Relaxed structures from a DFT study of gaseous InCl2(NH3); name: amminedichloroindium

They can include metastable forms and fragments. An ion may have rearranged or come apart. Learned potentials proposed many of the starting structures.

The neutral form of InCl2(NH3) (2 Cl, 3 H, 1 In and 1 N atoms, doublet), relaxed in ωB97X-D3(BJ):
7
pbc="F F F"
In -1.478 -0.206 0.386
Cl -1.683 -0.617 -1.944
Cl -0.571 -2.02 1.622
N 0.684 0.654 0.041
H 0.897 1.6 0.336
H 0.841 0.578 -0.96
H 1.309 0.011 0.519

The cation of InCl2(NH3) (2 Cl, 3 H, 1 In and 1 N atoms, charge +1, singlet), relaxed in ωB97X-D3(BJ):
7
pbc="F F F"
In -0.892 -0.898 -0.062
Cl -2.037 -0.496 -1.941
Cl -0.616 -2.148 1.773
N 0.688 0.682 0.044
H 0.297 1.589 0.298
H 1.159 0.814 -0.851
H 1.4 0.458 0.739

The anion of InCl2(NH3) (2 Cl, 3 H, 1 In and 1 N atoms, charge -1, singlet), relaxed in ωB97X-D3(BJ):
7
pbc="F F F"
In -1.591 0.057 1.114
Cl -1.551 -1.897 -0.626
Cl 0.607 -0.582 2.382
N 0.428 0.683 -0.605
H 0.752 1.44 -1.191
H 0.226 -0.142 -1.161
H 1.13 0.439 0.088
